Relaxed structures from a DFT study of Ti on Si's site at the Frank partial of interstitial type in Si (Fd-3m)

They can include metastable forms and reference structures, such as a clean host or a free molecule. Learned potentials proposed many of the starting structures, and made any amorphous part.

The defect in the dipole's cell (Si623Ti), relaxed in r2SCAN:
624
Lattice="20.0514 -20.3168 -0.0005 20.2121 20.3168 -0.0013 0 0 15.3992" pbc="T T T"
Si 25.36 -12.391 0.02
Si 18.648 -9.76 0.018
Si 14.107 -9.167 0.003
Si 20.898 -9.009 0.04
Si 14.128 -6.774 0.044
Si 25.554 6.785 0.041
Si 18.796 9.021 0.039
Si 25.565 9.177 0.001
Si 21.042 9.771 0.017
Si 14.338 12.402 0.02
Si 25.378 -10.047 0.06
Si 27.663 -9.517 0.103
Si 27.657 -7.134 0.12
Si 20.922 -6.659 0.081
Si 29.92 -6.551 0.132
Si 23.201 -5.97 0.102
Si 16.363 -5.898 0.072
Si 23.243 -3.594 0.142
Si 16.378 -3.517 0.121
Si 11.794 -2.81 0.122
Si 18.657 -2.738 0.131
Si 21.032 2.749 0.129
Si 27.892 2.825 0.119
Si 23.309 3.53 0.118
Si 16.45 3.605 0.141
Si 23.321 5.91 0.066
Si 16.493 5.981 0.1
Si 9.78 6.563 0.132
Si 18.771 6.67 0.079
Si 12.044 7.146 0.12
Si 12.047 9.528 0.103
Si 14.328 10.059 0.059
Si 29.937 -4.154 0.176
Si 25.53 -2.884 0.168
Si 18.707 -0.366 0.194
Si 20.983 0.377 0.193
Si 14.163 2.9 0.169
Si 9.76 4.166 0.177
Si 25.518 -0.462 0.28
Si 14.171 0.48 0.282
Si 11.912 -0.293 0.426
Si 27.778 0.307 0.425
Si 8.303 -1.34 1.472
Si 31.39 1.351 1.47
Si 6.015 -1.136 1.597
Si 33.678 1.148 1.594
Si 19.749 -19.149 1.744
Si 35.848 -1.944 1.735
Si 33.738 -1.114 1.652
Si 5.957 1.125 1.654
Si 3.848 1.956 1.736
Si 37.815 1.98 1.728
Si 22.091 18.349 1.73
Si 19.944 19.157 1.745
Si 17.562 -15.996 1.832
Si 19.757 -15.206 1.848
Si 6.384 -4.769 1.84
Si 8.501 -3.635 1.84
Si 31.186 3.647 1.837
Si 33.304 4.78 1.836
Si 22.131 16.008 1.833
Si 24.122 -16.061 1.865
Si 26.447 -13.251 1.942
Si 13.074 -13.211 1.864
Si 19.754 -12.875 1.891
Si 15.257 -12.234 1.884
Si 21.989 -12.144 1.918
Si 15.264 -9.877 1.925
Si 10.784 -9.578 1.881
Si 17.498 -9.02 1.933
Si 10.848 -7.197 1.886
Si 33.333 -4.729 1.895
Si 35.627 -4.244 1.867
Si 6.366 4.74 1.896
Si 28.83 7.208 1.883
Si 22.188 9.03 1.946
Si 28.867 9.587 1.884
Si 24.414 9.887 1.924
Si 17.705 12.156 1.918
Si 24.427 12.245 1.886
Si 19.939 12.885 1.896
Si 26.609 13.222 1.865
Si 13.254 13.263 1.944
Si 19.937 15.216 1.852
Si 28.753 -10.438 2.027
Si 22.013 -9.808 1.962
Si 24.291 -9.181 1.986
Si 31.003 -7.487 2.041
Si 24.309 -6.817 2.023
Si 17.515 -6.658 1.992
Si 26.59 -6.198 2.048
Si 12.971 -6.031 1.971
Si 19.778 -5.882 2.009
Si 12.962 -3.594 2.035
Si 15.222 -2.731 2.05
Si 24.464 2.747 2.049
Si 19.88 3.529 2.05
Si 26.723 3.607 2.033
Si 19.912 5.893 2.007
Si 26.71 6.044 1.968
Si 13.108 6.211 2.049
Si 22.173 6.668 1.987
Si 15.388 6.829 2.022
Si 8.699 7.5 2.041
Si 15.411 9.192 1.986
Si 17.685 9.82 1.961
Si 10.964 10.449 2.029
Si 26.624 -3.79 2.083
Si 19.811 -3.519 2.052
Si 28.902 -3.146 2.136
Si 22.099 -2.788 2.07
Si 22.123 -0.411 2.125
Si 17.568 0.422 2.126
Si 17.593 2.798 2.069
Si 10.793 3.158 2.137
Si 13.07 3.804 2.085
Si 15.3 -0.337 2.178
Si 24.389 0.352 2.177
Si 28.814 -0.707 2.424
Si 10.877 0.721 2.425
Si 8.828 -0.069 3.335
Si 30.865 0.08 3.332
Si 5.039 -1.928 3.544
Si 34.654 1.938 3.541
Si 32.538 -1.585 3.57
Si 2.885 -1.16 3.645
Si 36.81 1.171 3.643
Si 7.156 1.596 3.574
Si 20.764 -18.35 3.672
Si 36.846 -1.142 3.66
Si 2.851 1.152 3.66
Si 18.932 18.356 3.676
Si 20.839 -16.011 3.762
Si 23.053 -15.263 3.793
Si 16.464 -15.23 3.762
Si 16.426 -12.909 3.804
Si 23.084 -12.949 3.838
Si 18.64 -12.104 3.817
Si 11.921 -10.238 3.804
Si 18.65 -9.764 3.84
Si 14.071 -9.168 3.833
Si 9.701 -6.543 3.802
Si 5.182 -4.217 3.756
Si 9.725 -4.152 3.788
Si 32.25 -3.87 3.816
Si 7.447 3.882 3.818
Si 29.961 4.162 3.784
Si 34.508 4.228 3.752
Si 29.978 6.552 3.798
Si 32.11 7.714 3.79
Si 27.73 10.246 3.814
Si 21.049 12.111 3.825
Si 27.779 12.611 3.794
Si 23.261 12.92 3.807
Si 16.616 12.961 3.84
Si 23.226 15.241 3.765
Si 16.645 15.275 3.795
Si 18.861 16.013 3.772
Si 25.365 -12.391 3.867
Si 25.399 -10.048 3.896
Si 27.677 -9.516 3.946
Si 20.9 -9.008 3.889
Si 14.126 -6.774 3.892
Si 20.923 -6.659 3.93
Si 16.361 -5.891 3.917
Si 23.322 5.911 3.916
Si 18.771 6.669 3.929
Si 25.556 6.785 3.891
Si 18.796 9.021 3.889
Si 25.571 9.178 3.851
Si 21.042 9.771 3.868
Si 14.324 10.059 3.908
Si 14.337 12.403 3.87
Si 27.658 -7.133 3.969
Si 29.921 -6.55 3.981
Si 23.203 -5.97 3.951
Si 29.938 -4.153 4.025
Si 23.244 -3.594 3.991
Si 16.376 -3.512 3.966
Si 25.53 -2.884 4.018
Si 11.796 -2.812 3.971
Si 18.658 -2.74 3.981
Si 18.708 -0.367 4.044
Si 20.983 0.377 4.043
Si 21.032 2.749 3.978
Si 27.891 2.824 3.968
Si 14.164 2.896 4.019
Si 23.31 3.53 3.967
Si 16.45 3.604 3.991
Si 9.759 4.167 4.027
Si 16.493 5.98 3.95
Si 9.779 6.564 3.981
Si 12.042 7.147 3.97
Si 12.041 9.529 3.953
Si 25.518 -0.462 4.129
Si 14.173 0.474 4.131
Si 11.913 -0.294 4.276
Si 27.778 0.307 4.274
Si 8.302 -1.34 5.322
Si 31.389 1.35 5.319
Si 6.015 -1.136 5.447
Si 33.676 1.145 5.442
Si 33.737 -1.116 5.501
Si 5.956 1.126 5.505
Si 19.75 -19.145 5.596
Si 35.848 -1.944 5.585
Si 3.847 1.957 5.586
Si 37.815 1.982 5.578
Si 22.09 18.35 5.58
Si 19.944 19.16 5.597
Si 24.121 -16.06 5.716
Si 17.561 -15.993 5.682
Si 19.764 -15.217 5.688
Si 13.068 -13.214 5.712
Si 19.766 -12.889 5.723
Si 15.248 -12.238 5.728
Si 10.794 -9.578 5.738
Si 17.401 -9.015 5.682
Si 10.849 -7.198 5.737
Si 6.385 -4.769 5.69
Si 33.332 -4.729 5.745
Si 35.627 -4.244 5.717
Si 8.502 -3.636 5.69
Si 31.184 3.646 5.685
Si 6.365 4.741 5.746
Si 33.3 4.777 5.685
Si 28.832 7.208 5.735
Si 28.875 9.587 5.739
Si 24.427 12.245 5.735
Si 19.939 12.885 5.746
Si 26.61 13.222 5.715
Si 19.937 15.216 5.702
Si 22.131 16.008 5.683
Si 26.447 -13.25 5.793
Si 21.997 -12.144 5.766
Si 15.208 -9.883 5.751
Si 22.057 -9.809 5.785
Si 24.323 -9.181 5.818
Si 17.511 -6.657 5.838
Si 12.97 -6.032 5.82
Si 26.712 6.044 5.819
Si 22.173 6.668 5.837
Si 22.19 9.03 5.795
Si 15.41 9.192 5.836
Si 17.684 9.82 5.811
Si 24.416 9.887 5.773
Si 17.705 12.156 5.768
Si 13.254 13.263 5.794
Si 28.747 -10.437 5.881
Si 31.003 -7.487 5.891
Si 24.312 -6.816 5.872
Si 26.592 -6.196 5.898
Si 19.781 -5.89 5.86
Si 26.627 -3.788 5.933
Si 12.963 -3.595 5.886
Si 19.811 -3.524 5.902
Si 22.1 -2.788 5.92
Si 15.224 -2.736 5.902
Si 24.464 2.748 5.899
Si 17.593 2.797 5.919
Si 19.88 3.529 5.9
Si 26.724 3.607 5.883
Si 13.07 3.803 5.934
Si 19.912 5.892 5.857
Si 13.108 6.21 5.898
Si 15.387 6.829 5.872
Si 8.698 7.5 5.891
Si 10.96 10.449 5.881
Si 28.904 -3.144 5.985
Si 22.123 -0.411 5.975
Si 15.302 -0.34 6.029
Si 17.568 0.421 5.976
Si 24.389 0.352 6.027
Si 10.792 3.158 5.986
Si 28.815 -0.706 6.274
Si 10.878 0.72 6.275
Si 8.828 -0.069 7.184
Si 30.866 0.08 7.183
Si 5.038 -1.926 7.393
Si 32.538 -1.585 7.422
Si 7.156 1.597 7.424
Si 34.651 1.932 7.39
Si 20.762 -18.34 7.526
Si 2.883 -1.157 7.495
Si 36.846 -1.141 7.509
Si 2.847 1.156 7.511
Si 36.809 1.173 7.492
Si 18.932 18.356 7.526
Si 20.833 -15.996 7.621
Si 23.051 -15.261 7.644
Si 16.45 -15.24 7.612
Si 18.632 -12.184 7.649
Si 5.181 -4.216 7.605
Si 9.725 -4.152 7.638
Si 29.963 4.164 7.635
Si 34.498 4.218 7.602
Si 29.981 6.554 7.65
Si 32.115 7.717 7.643
Si 27.78 12.611 7.644
Si 23.226 15.242 7.614
Si 16.645 15.275 7.645
Si 18.861 16.014 7.622
Si 16.404 -12.92 7.653
Si 23.085 -12.947 7.69
Si 25.364 -12.39 7.72
Si 11.939 -10.235 7.666
Ti 18.665 -9.687 7.73
Si 14.095 -9.164 7.702
Si 21.074 -8.98 7.745
Si 14.125 -6.773 7.743
Si 9.702 -6.543 7.652
Si 32.249 -3.87 7.667
Si 7.447 3.882 7.668
Si 25.556 6.785 7.74
Si 18.796 9.021 7.738
Si 25.572 9.178 7.701
Si 21.043 9.771 7.717
Si 27.731 10.246 7.665
Si 21.049 12.112 7.674
Si 14.337 12.403 7.719
Si 23.261 12.92 7.656
Si 16.616 12.961 7.69
Si 25.383 -10.047 7.759
Si 27.665 -9.516 7.803
Si 27.657 -7.133 7.819
Si 20.945 -6.639 7.783
Si 29.921 -6.551 7.831
Si 16.361 -5.903 7.771
Si 23.218 -5.948 7.803
Si 23.256 -3.578 7.842
Si 16.378 -3.522 7.82
Si 11.796 -2.812 7.821
Si 18.657 -2.742 7.831
Si 21.032 2.749 7.828
Si 27.893 2.827 7.818
Si 23.31 3.53 7.817
Si 16.45 3.604 7.84
Si 23.323 5.911 7.766
Si 16.493 5.981 7.8
Si 9.779 6.564 7.832
Si 18.771 6.67 7.778
Si 12.042 7.146 7.819
Si 12.041 9.529 7.803
Si 14.324 10.059 7.758
Si 29.938 -4.153 7.876
Si 25.539 -2.873 7.868
Si 18.708 -0.369 7.893
Si 20.983 0.376 7.893
Si 14.164 2.896 7.868
Si 9.759 4.167 7.876
Si 25.524 -0.455 7.98
Si 14.173 0.475 7.98
Si 11.913 -0.294 8.125
Si 27.782 0.312 8.124
Si 8.302 -1.339 9.172
Si 31.39 1.351 9.17
Si 6.015 -1.136 9.296
Si 33.677 1.145 9.296
Si 19.749 -19.145 9.446
Si 35.848 -1.944 9.435
Si 33.738 -1.115 9.353
Si 5.956 1.126 9.354
Si 3.847 1.957 9.436
Si 37.815 1.984 9.427
Si 22.09 18.35 9.429
Si 19.944 19.161 9.446
Si 17.561 -15.989 9.531
Si 6.385 -4.769 9.539
Si 8.502 -3.636 9.539
Si 31.184 3.647 9.537
Si 33.301 4.779 9.538
Si 22.131 16.009 9.533
Si 24.121 -16.06 9.567
Si 19.76 -15.201 9.555
Si 13.071 -13.211 9.566
Si 26.447 -13.25 9.644
Si 19.758 -12.867 9.597
Si 15.253 -12.234 9.589
Si 21.996 -12.14 9.617
Si 15.215 -9.878 9.644
Si 10.794 -9.577 9.592
Si 10.849 -7.198 9.588
Si 33.332 -4.728 9.596
Si 35.627 -4.244 9.566
Si 6.365 4.741 9.597
Si 28.833 7.209 9.585
Si 22.19 9.03 9.645
Si 28.875 9.588 9.589
Si 24.416 9.887 9.623
Si 17.705 12.156 9.618
Si 24.427 12.245 9.585
Si 19.939 12.885 9.595
Si 26.61 13.222 9.565
Si 13.254 13.263 9.644
Si 19.937 15.216 9.551
Si 28.747 -10.437 9.732
Si 22.065 -9.807 9.691
Si 24.328 -9.18 9.707
Si 31.003 -7.487 9.741
Si 24.314 -6.814 9.725
Si 17.503 -6.631 9.711
Si 26.593 -6.195 9.749
Si 12.97 -6.032 9.672
Si 19.78 -5.885 9.712
Si 12.963 -3.594 9.736
Si 24.465 2.749 9.749
Si 19.88 3.529 9.749
Si 26.724 3.608 9.734
Si 19.912 5.893 9.706
Si 26.712 6.045 9.669
Si 13.108 6.21 9.747
Si 22.173 6.668 9.687
Si 15.387 6.829 9.721
Si 8.698 7.5 9.742
Si 15.41 9.192 9.685
Si 17.684 9.82 9.66
Si 10.96 10.45 9.731
Si 17.4 -8.979 9.769
Si 26.628 -3.787 9.783
Si 19.812 -3.52 9.752
Si 28.905 -3.143 9.836
Si 22.101 -2.786 9.769
Si 15.224 -2.735 9.752
Si 22.124 -0.41 9.826
Si 17.568 0.421 9.825
Si 17.593 2.798 9.768
Si 10.792 3.158 9.836
Si 13.07 3.803 9.783
Si 15.302 -0.339 9.878
Si 24.39 0.353 9.877
Si 28.816 -0.705 10.124
Si 10.878 0.72 10.124
Si 8.828 -0.069 11.034
Si 30.866 0.081 11.033
Si 5.038 -1.927 11.243
Si 34.655 1.94 11.241
Si 32.538 -1.585 11.272
Si 2.884 -1.158 11.345
Si 36.81 1.173 11.341
Si 7.156 1.597 11.274
Si 20.763 -18.344 11.376
Si 36.847 -1.14 11.359
Si 2.849 1.155 11.361
Si 18.932 18.356 11.375
Si 20.836 -16.002 11.474
Si 23.052 -15.262 11.495
Si 16.465 -15.227 11.463
Si 16.427 -12.906 11.506
Si 23.083 -12.948 11.539
Si 18.639 -12.096 11.522
Si 11.924 -10.237 11.527
Si 9.701 -6.542 11.503
Si 5.181 -4.216 11.454
Si 9.725 -4.152 11.488
Si 32.25 -3.87 11.518
Si 7.447 3.882 11.518
Si 29.961 4.163 11.486
Si 34.509 4.229 11.452
Si 29.979 6.553 11.501
Si 32.111 7.716 11.495
Si 27.73 10.246 11.515
Si 21.049 12.112 11.524
Si 27.779 12.611 11.494
Si 23.261 12.92 11.506
Si 16.616 12.961 11.54
Si 23.226 15.242 11.463
Si 16.645 15.274 11.495
Si 18.861 16.014 11.472
Si 25.364 -12.39 11.571
Si 25.401 -10.048 11.623
Si 18.649 -9.756 11.595
Si 14.074 -9.166 11.57
Si 20.901 -9.005 11.59
Si 14.124 -6.771 11.596
Si 20.924 -6.656 11.633
Si 16.354 -5.875 11.634
Si 23.323 5.911 11.616
Si 16.493 5.981 11.649
Si 18.771 6.67 11.628
Si 25.556 6.786 11.59
Si 18.796 9.021 11.587
Si 25.571 9.178 11.551
Si 21.042 9.771 11.566
Si 14.324 10.059 11.608
Si 14.337 12.403 11.569
Si 27.678 -9.516 11.661
Si 27.659 -7.133 11.671
Si 29.922 -6.55 11.682
Si 23.204 -5.968 11.652
Si 29.938 -4.153 11.726
Si 23.245 -3.592 11.691
Si 16.374 -3.501 11.679
Si 25.531 -2.883 11.718
Si 11.796 -2.812 11.671
Si 18.658 -2.737 11.681
Si 18.708 -0.365 11.743
Si 20.984 0.379 11.743
Si 21.033 2.75 11.678
Si 27.891 2.825 11.669
Si 14.164 2.896 11.717
Si 23.31 3.531 11.667
Si 16.45 3.605 11.69
Si 9.759 4.167 11.726
Si 9.779 6.564 11.682
Si 12.043 7.146 11.669
Si 12.041 9.529 11.653
Si 25.519 -0.461 11.829
Si 14.173 0.475 11.83
Si 11.913 -0.294 11.975
Si 27.778 0.308 11.974
Si 8.302 -1.339 13.021
Si 31.391 1.352 13.02
Si 6.015 -1.136 13.146
Si 33.679 1.149 13.144
Si 33.739 -1.113 13.202
Si 5.956 1.125 13.204
Si 19.749 -19.147 13.296
Si 35.848 -1.943 13.284
Si 3.847 1.957 13.286
Si 37.815 1.981 13.278
Si 22.091 18.349 13.279
Si 19.944 19.159 13.296
Si 24.121 -16.061 13.417
Si 17.562 -15.994 13.382
Si 19.757 -15.203 13.4
Si 13.075 -13.21 13.415
Si 19.754 -12.871 13.441
Si 15.258 -12.232 13.435
Si 10.785 -9.577 13.448
Si 10.847 -7.197 13.439
Si 6.384 -4.769 13.389
Si 33.333 -4.728 13.445
Si 35.627 -4.243 13.416
Si 8.502 -3.635 13.389
Si 31.187 3.647 13.386
Si 6.366 4.74 13.447
Si 33.305 4.781 13.386
Si 28.83 7.208 13.436
Si 28.868 9.587 13.443
Si 24.427 12.245 13.435
Si 19.939 12.885 13.445
Si 26.609 13.222 13.414
Si 19.937 15.216 13.401
Si 22.131 16.008 13.383
Si 26.447 -13.251 13.495
Si 21.989 -12.143 13.466
Si 15.265 -9.875 13.473
Si 22.014 -9.807 13.512
Si 24.291 -9.18 13.537
Si 17.497 -9.017 13.511
Si 17.515 -6.654 13.542
Si 12.969 -6.031 13.524
Si 26.711 6.044 13.519
Si 22.173 6.669 13.536
Si 22.188 9.03 13.494
Si 15.411 9.192 13.534
Si 17.685 9.82 13.51
Si 24.414 9.887 13.472
Si 17.705 12.156 13.467
Si 13.255 13.263 13.494
Si 28.753 -10.438 13.586
Si 31.003 -7.487 13.591
Si 24.31 -6.817 13.573
Si 26.59 -6.198 13.598
Si 19.779 -5.881 13.56
Si 26.625 -3.79 13.633
Si 12.962 -3.592 13.587
Si 19.811 -3.517 13.601
Si 22.099 -2.787 13.619
Si 15.22 -2.726 13.608
Si 24.464 2.748 13.599
Si 17.593 2.799 13.618
Si 19.88 3.53 13.599
Si 26.723 3.607 13.584
Si 13.07 3.804 13.633
Si 19.912 5.893 13.557
Si 13.108 6.211 13.597
Si 15.388 6.829 13.571
Si 8.698 7.5 13.592
Si 10.965 10.449 13.584
Si 28.903 -3.145 13.685
Si 22.123 -0.411 13.675
Si 15.3 -0.333 13.732
Si 17.568 0.423 13.676
Si 24.389 0.352 13.727
Si 10.793 3.158 13.685
Si 28.815 -0.706 13.974
Si 10.877 0.72 13.974
Si 8.828 -0.07 14.884
Si 30.866 0.081 14.882
Si 5.038 -1.927 15.093
Si 32.538 -1.584 15.121
Si 7.157 1.596 15.124
Si 34.655 1.94 15.091
Si 20.762 -18.343 15.225
Si 2.884 -1.159 15.194
Si 36.846 -1.142 15.209
Si 2.848 1.154 15.21
Si 36.81 1.172 15.192
Si 18.932 18.354 15.225
Si 20.834 -16.001 15.319
Si 23.05 -15.261 15.344
Si 16.465 -15.228 15.313
Si 5.181 -4.216 15.305
Si 9.723 -4.15 15.337
Si 29.963 4.163 15.335
Si 34.509 4.229 15.301
Si 29.981 6.553 15.349
Si 32.115 7.716 15.342
Si 27.777 12.611 15.344
Si 23.226 15.241 15.314
Si 16.645 15.274 15.344
Si 18.861 16.012 15.321
Si 16.428 -12.907 15.355
Si 23.08 -12.947 15.389
Si 18.642 -12.1 15.37
Si 11.944 -10.236 15.365
Si 9.699 -6.541 15.352
Si 32.249 -3.87 15.367
Si 7.449 3.881 15.368
Si 27.72 10.246 15.364
Si 21.049 12.112 15.374
Si 23.261 12.92 15.356
Si 16.616 12.961 15.39
